Relaxed structures: P-3m1 SnS2(0001) on R-3m Sb2Te3(0001)

4 cells of SnS2(0001) on 3 of Sb2Te3(0001), with [2-1-10] along [10-10]; the film is strained by +1.2% and +1.2% in the plane and −0.9% along its normal. The learned potential PET-MAD placed the film on the substrate, for up to three pairs of terminations. DFT then relaxed up to 6 Å on each side of the interface, with the rest of the substrate held and the rest of the film rigid, and the same atoms of each slab alone.

The interface (32 S, 18 Sb, 16 Sn and 27 Te atoms), relaxed in r2SCAN+rVV10:
93
Lattice="0 7.4168 0 -6.4231 -3.7084 0 0 0 67.2" pbc="T T F"
Te -4.277 0 7.65
Te -6.418 3.709 7.65
Te -2.136 3.709 7.65
Sb -4.278 -2.469 9.341
Sb -6.419 1.239 9.341
Sb -2.137 1.239 9.341
Te -6.421 -1.234 11.313
Te -2.139 -1.234 11.313
Te -4.28 2.474 11.313
Sb -4.282 0 13.28
Sb 0 0 13.28
Sb -2.141 3.708 13.28
Te -4.282 -2.472 14.982
Te -2.141 1.236 14.982
Te 0 4.944 14.982
Te -2.141 -1.236 18.011
Te -4.282 2.472 18.011
Te 0 2.472 18.011
Sb -4.282 0 19.712
Sb 0 0 19.712
Sb -2.141 3.708 19.712
Te -4.282 -2.472 21.686
Te -2.141 1.236 21.686
Te 0 4.944 21.686
Sb -2.141 -1.236 23.659
Sb -4.282 2.472 23.659
Sb 0 2.472 23.659
Te -4.282 0 25.361
Te 0 0 25.361
Te -2.141 3.708 25.361
Te -4.282 -2.472 28.389
Te -2.141 1.236 28.389
Te 0 4.944 28.389
Sb -2.141 -1.236 30.091
Sb -4.282 2.472 30.091
Sb 0 2.472 30.091
Te -4.296 -0.008 32.052
Te -6.412 3.701 32.055
Te -2.141 3.725 32.051
Sb -2.144 1.237 34.024
Sb -4.284 4.942 34.038
Sb 0.001 4.946 34.043
Te -2.138 -1.192 35.715
Te -0.035 2.448 35.717
Te -4.252 2.453 35.726
S -5.467 -0.49 39.078
S -2.275 1.341 39.06
S -5.513 3.207 39.072
S -2.277 5.024 39.08
Sn -3.344 -0.513 40.529
Sn -0.137 1.347 40.522
Sn -3.353 3.192 40.525
Sn -0.137 5.052 40.539
S -4.422 -2.367 41.969
S -1.215 -0.512 41.974
S -4.414 1.351 41.976
S -1.204 3.187 41.973
S -5.491 -0.51 44.962
S -2.279 1.345 44.962
S -5.491 3.199 44.962
S -2.279 5.053 44.962
Sn -3.351 -0.51 46.41
Sn -0.14 1.345 46.41
Sn -3.351 3.199 46.41
Sn -0.14 5.053 46.41
S -4.422 -2.363 47.857
S -1.211 -0.509 47.857
S -4.422 1.345 47.857
S -1.211 3.199 47.857
S -5.491 -0.51 50.836
S -2.279 1.345 50.836
S -5.491 3.199 50.836
S -2.279 5.053 50.836
Sn -3.351 -0.51 52.284
Sn -0.14 1.345 52.284
Sn -3.351 3.199 52.284
Sn -0.14 5.053 52.284
S -4.422 -2.363 53.731
S -1.211 -0.509 53.731
S -4.422 1.345 53.731
S -1.211 3.199 53.731
S -5.493 -0.507 56.709
S -2.281 1.347 56.709
S -5.493 3.202 56.709
S -2.281 5.056 56.709
Sn -3.351 -0.507 58.157
Sn -0.14 1.348 58.157
Sn -3.351 3.202 58.157
Sn -0.14 5.056 58.157
S -4.423 -2.361 59.604
S -1.211 -0.507 59.604
S -4.423 1.347 59.604
S -1.211 3.201 59.604

The strained slab of P-3m1 SnS2(0001) alone (32 S and 16 Sn atoms), relaxed in r2SCAN+rVV10:
48
Lattice="0 7.4168 0 -6.4231 -3.7084 0 0 0 33.6" pbc="T T F"
S -5.494 -0.511 6.542
S -2.282 1.343 6.542
S -5.494 3.197 6.542
S -2.282 5.052 6.542
Sn -3.354 -0.511 7.99
Sn -0.143 1.343 7.99
Sn -3.354 3.197 7.99
Sn -0.143 5.051 7.99
S -4.425 -2.365 9.438
S -1.214 -0.511 9.438
S -4.425 1.344 9.438
S -1.214 3.198 9.438
S -5.494 -0.511 12.416
S -2.282 1.343 12.416
S -5.494 3.197 12.416
S -2.282 5.052 12.416
Sn -3.354 -0.511 13.864
Sn -0.143 1.343 13.864
Sn -3.354 3.197 13.864
Sn -0.143 5.051 13.864
S -4.425 -2.365 15.311
S -1.214 -0.511 15.311
S -4.425 1.344 15.311
S -1.214 3.198 15.311
S -5.494 -0.511 18.29
S -2.282 1.343 18.29
S -5.494 3.197 18.29
S -2.282 5.052 18.29
Sn -3.354 -0.511 19.738
Sn -0.143 1.343 19.738
Sn -3.354 3.197 19.738
Sn -0.143 5.051 19.738
S -4.425 -2.365 21.185
S -1.214 -0.511 21.185
S -4.425 1.344 21.185
S -1.214 3.198 21.185
S -5.496 -0.508 24.163
S -2.284 1.346 24.163
S -5.496 3.2 24.163
S -2.284 5.054 24.163
Sn -3.354 -0.508 25.611
Sn -0.142 1.346 25.611
Sn -3.354 3.2 25.611
Sn -0.142 5.055 25.611
S -4.426 -2.363 27.058
S -1.214 -0.508 27.058
S -4.426 1.346 27.058
S -1.214 3.2 27.058
